Relaxed surfaces of FeNi3 (Pm-3m)

Miller indices refer to the conventional cell with roughly a = 3.5 Å. A slab's termination, or an adsorbate's site, needn't be the most stable one. Unless it was free, the lattice is the bulk crystal's, which may come from another functional.

A (110) slab (5 Fe and 15 Ni atoms, net moment 26.9 μB), relaxed in r2SCAN with the first 8 atoms held:
20
Lattice="3.5142 0 0 0 4.9699 0 0 0 25.3222" pbc="T T F"
Ni 1.757 1.242 10.797
Ni 1.757 3.727 10.797
Ni 0 0 12.04
Fe 0 2.485 12.04
Ni 1.757 1.242 13.282
Ni 1.757 3.727 13.282
Fe 0 0 14.525
Ni 0 2.485 14.525
Ni 0 0 7.193
Fe 0 2.485 7.169
Ni 1.757 1.25 8.264
Ni 1.757 3.72 8.264
Ni 0 2.485 9.548
Fe 0 0 9.56
Ni 1.757 1.244 15.752
Ni 1.757 3.726 15.752
Ni 0 0 17.007
Fe 0 2.485 17.057
Ni 1.757 1.249 18.148
Ni 1.757 3.721 18.148
